Relaxed structures: amorphous Al41Hf36Zr23 oxynitride with 38% N

A learned potential made each cell by melting and quenching, and DFT then relaxed it at 0 K.

A cell of the glass, with its volume free (Al17Hf14N23O37Zr9), relaxed in r2SCAN+rVV10:
100
Lattice="10.6894 0 0 0 10.6894 0 0 0 10.6894" pbc="T T T"
O 10.587 7.612 0.007
Al 8.579 0.377 0.107
O 7.114 9.995 0.09
Hf 2.925 4.375 0.622
Hf 6.488 8.155 0.594
N 2.159 9.36 0.569
N 10.031 10.041 0.553
O 7.552 1.743 0.713
O 9.525 5.174 0.72
Hf 3.125 7.676 1.134
O 7.021 4.495 1.172
Hf 5.811 0.522 1.334
Al 9.696 8.422 1.329
Hf 1.589 0.506 1.434
O 8.154 7.569 1.631
Zr 0.058 3.467 1.696
O 5.157 6.9 1.771
O 10.422 1.522 1.883
N 2.068 2.822 1.924
N 4.479 4.044 1.957
Al 7.345 2.857 2.068
Al 5.727 5.267 2.122
O 2.403 5.901 2.148
O 3.555 0.609 2.363
N 5.817 9.469 2.398
Zr 8.901 5.86 2.573
O 10.34 7.619 2.791
O 8.196 0.284 2.852
O 6.001 1.883 2.892
N 8.732 3.576 2.972
Zr 3.687 2.651 3.158
O 0.198 4.807 3.279
O 3.171 8.225 3.299
O 6.826 5.951 3.404
N 1.07 10.25 3.362
Zr 5.49 7.888 3.633
Hf 10.02 0.635 3.707
Al 1.871 5.272 3.69
Hf 3.179 10.226 4.102
Hf 0.956 8.313 4.202
Zr 6.968 10.582 4.311
O 7.376 8.502 4.499
O 9.078 5.981 4.643
N 0.021 2.219 4.717
N 2.758 3.995 4.686
Zr 9.326 3.848 4.889
O 1.631 6.517 4.997
O 4.894 9.434 5.045
N 3.273 1.352 5.088
N 4.846 6.213 5.067
Al 6.64 5.745 5.223
Al 8.641 7.572 5.321
O 8.795 0.011 5.369
O 7.239 4.157 5.497
O 10.199 8.317 5.626
N 2.19 9.19 5.731
Hf 1.612 2.56 5.779
Al 3.93 4.744 5.943
N 6.606 1.29 5.992
Hf 3.613 7.607 6.149
O 0.283 4.343 6.39
O 7.526 6.766 6.444
Hf 4.625 1.233 6.575
Al 1.177 5.882 6.69
Al 6.901 3.029 6.777
O 8.752 2.643 6.852
N 4.766 3.298 6.905
N 2.973 5.817 7.177
Hf 8.002 0.334 7.285
O 5.198 7.356 7.443
Al 2.157 9.844 7.448
Al 10.349 8.426 7.461
O 8.67 9.049 7.535
Al 10.117 3.378 7.734
N 0.854 2.187 7.831
N 0.239 6.784 7.938
N 3.24 0.575 8.021
Zr 6.96 7.994 8.023
N 6.201 10.11 7.985
O 3.202 8.562 8.077
N 0.57 9.754 8.394
O 6.763 3.464 8.583
Al 4.96 3.693 8.724
Al 0.104 0.795 8.873
O 9.455 4.475 8.922
Al 2.374 1.932 8.98
Hf 3.904 6.667 8.977
O 9.025 0.907 9.073
Hf 4.531 9.967 9.175
O 3.476 3.164 9.578
O 5.12 5.189 9.627
N 7.399 6.913 9.722
Zr 0.308 5.877 9.824
Zr 7.684 4.928 9.916
O 1.28 1.184 10.179
Al 0.663 9.17 10.213
N 2.435 6.293 10.325
N 4.676 8.188 10.281
O 4.631 0.73 10.498
O 0.98 4.046 10.597

A cell of the glass, with its volume free (Al16Hf15N24O38Zr10), relaxed in r2SCAN+rVV10:
103
Lattice="10.6833 0 0 0 10.6833 0 0 0 10.6833" pbc="T T T"
O 6.685 3.613 0.079
O 8.269 6.296 0.13
O 9.582 3.655 0.163
Zr 6.432 7.619 0.2
Hf 2.721 4.328 0.467
O 3.788 0.67 0.65
Hf 0.353 1.927 0.813
Hf 1.492 7.162 0.763
O 6.525 1.232 0.865
N 9.101 1.127 1.027
O 5.712 5.734 0.998
O 7.585 9.238 0.973
O 2.067 9.118 1.113
Al 9.083 5.08 1.157
N 3.005 6.062 1.418
O 4.766 8.346 1.419
O 10.575 5.944 1.535
N 4.346 3.161 1.608
Hf 5.568 10.221 1.623
O 10.021 8.976 1.674
N 1.588 3.332 1.897
Hf 6.215 4.063 2.255
N 1.041 0.854 2.492
Al 7.852 1.228 2.461
Hf 3.065 1.726 2.455
N 8.313 4.568 2.711
Zr 4.437 6.681 2.739
O 6.742 7.473 2.768
Hf 1.015 9.489 2.833
O 1.307 7.509 2.939
Zr 8.289 8.883 2.931
O 4.054 10.667 3.015
Al 10.558 6.562 3.164
N 6.935 10.476 3.209
O 6.867 2.475 3.347
Hf 1.675 4.092 3.831
O 9.09 7.154 3.795
O 9.015 1.329 3.941
N 5.77 5.239 3.967
O 4.021 8.151 4.233
O 10.022 9.672 4.191
Zr 8.614 3.373 4.343
N 3.17 5.5 4.32
N 2.665 2.326 4.406
Hf 0.37 1.252 4.457
O 0.511 5.743 4.548
Al 3.633 9.886 4.53
N 10.633 3.197 4.57
Hf 7.276 6.558 4.561
N 1.796 9.771 4.893
O 7.271 8.705 5.044
Zr 6.892 0.033 5.293
Al 4.566 4.753 5.294
Zr 2.811 7.121 5.603
N 4.647 0.245 5.719
Al 3.777 1.895 5.798
O 8.447 4.986 5.771
O 5.086 3.145 6.055
Zr 10.666 9.25 6.073
O 7.595 1.864 6.414
Hf 10.437 5.874 6.356
O 9.317 7.685 6.466
O 8.649 10.147 6.558
N 6.705 6.8 6.666
O 0.104 0.677 6.827
N 3.9 5.603 6.87
N 1.128 7.45 6.9
Al 7.72 8.436 6.941
O 4.084 8.213 7.007
O 2.828 2.349 7.242
N 0.861 4.444 7.224
Al 6.312 2.743 7.342
Al 7.673 5.433 7.344
O 6.282 9.741 7.331
Al 4.46 9.925 7.29
Al 8.95 1.027 7.494
Al 5.101 6.85 7.554
Hf 2.81 4.258 8.001
O 6.701 4.268 8.167
O 9.207 5.67 8.292
Zr 1.548 1.108 8.406
O 9.326 2.57 8.441
N 3.142 10.565 8.458
Al 1.335 7.149 8.704
O 6.079 1.754 8.775
Hf 10.673 4.077 9.02
N 7.925 8.38 9.026
Al 6.888 9.94 8.999
N 8.342 0.354 9.159
O 5.592 6.557 9.243
Al 9.054 7.065 9.427
N 4.162 3.942 9.589
O 2.626 7.816 9.643
N 1.465 2.74 9.736
N 1.454 5.521 9.703
O 10.62 7.864 9.727
Al 5.735 4.894 9.874
O 0.468 0.242 10.073
N 5.491 9.532 10.083
Hf 8.086 2.145 10.174
Zr 3.424 9.532 10.23
Zr 4.918 2.151 10.456
Hf 9.417 9.87 10.528

A cell of the glass, with its volume free (Al17Hf14N23O37Zr9), relaxed in r2SCAN+rVV10:
100
Lattice="10.6741 0 0 0 10.6741 0 0 0 10.6741" pbc="T T T"
O 7.124 3.186 0.008
N 6.65 6.396 0.11
Zr 3.253 10.291 0.093
O 3.468 8.059 0.197
O 7.35 0.688 0.297
Al 0.282 1.22 0.468
Zr 5.657 1.804 0.566
Al 3.127 3.384 0.59
Zr 8.71 6.89 0.561
Hf 5.83 8.27 0.734
O 3.467 1.648 0.862
N 5.044 10.213 1.118
Al 8.438 10.298 1.054
O 0.108 6.294 1.165
Hf 1.634 7.683 1.415
N 7.937 8.589 1.386
O 2.158 9.613 1.666
O 9.904 3.636 2.134
O 8.042 5.69 2.095
N 2.61 4.059 2.165
N 0.698 1.221 2.259
O 8.74 0.382 2.606
O 5.41 7.6 2.587
Hf 0.715 4.972 2.654
O 10.634 8.697 2.679
O 5.678 1.484 2.772
Al 6.501 6.22 2.827
N 5.622 4.645 3.082
N 2.347 6.723 3.088
Hf 2.364 2.295 3.175
Al 8.775 4.544 3.153
Hf 4.967 10.267 3.208
Hf 1.18 10.161 3.389
O 3.082 0.364 3.703
Hf 9.837 1.984 3.662
Hf 3.709 4.978 3.698
Zr 8.804 9.288 3.67
O 6.779 9.651 4.038
N 10.064 5.623 4.106
Zr 5.989 3.008 4.154
N 0.882 3.233 4.196
N 8.104 3.181 4.163
O 7.367 6.827 4.287
N 3.788 3.078 4.533
N 10.181 0.041 4.701
N 4.249 8.987 4.897
O 1.536 8.951 5.128
Hf 2.85 7.304 5.159
O 4.771 6.312 5.322
Al 8.848 6.46 5.256
O 2.34 5.324 5.402
Zr 6.068 8.162 5.365
N 9.054 8.3 5.66
Zr 0.424 4.541 5.806
O 9.8 2.48 5.946
Al 3.198 2.247 6.059
Al 8.21 3.446 6.114
Al 0.174 8.432 6.128
O 4.614 1.025 6.29
N 6.28 3.584 6.311
N 1.852 1.021 6.373
Zr 3.211 10.128 6.419
N 8.997 5.123 6.481
Hf 10.54 0.739 6.573
O 0.569 6.796 6.68
Al 5.719 5.406 6.797
O 6.515 9.618 6.917
O 6.731 6.977 6.983
O 2.912 8.148 7.083
Al 5.425 2.281 7.399
O 3.791 3.065 7.499
Hf 8.417 8.993 7.546
O 1.091 3.97 7.744
N 0.002 9.346 7.715
O 8.769 0.361 7.923
O 8.465 3.129 8.023
Al 8.602 4.89 8.218
N 4.53 5.897 8.151
Al 5.63 10.174 8.421
O 6.928 5.133 8.64
O 3.784 10.048 8.589
Hf 3.138 4.505 8.708
Hf 0.236 6.955 8.677
N 6.021 1.283 8.847
Zr 3.768 7.619 8.817
Al 6.782 6.967 8.889
N 8.717 7.489 8.984
O 2.077 6.277 9.178
Hf 8.124 1.698 9.344
Al 0.309 3.692 9.323
N 5.807 8.521 9.262
O 9.958 5.166 9.363
Al 0.271 9.841 9.471
O 1.44 0.409 10.002
O 10.11 2.351 10.043
O 1.803 3.663 10.195
Al 6.193 4.659 10.248
O 0.723 8.303 10.159
N 4.543 3.861 10.281
O 9.781 10.55 10.629
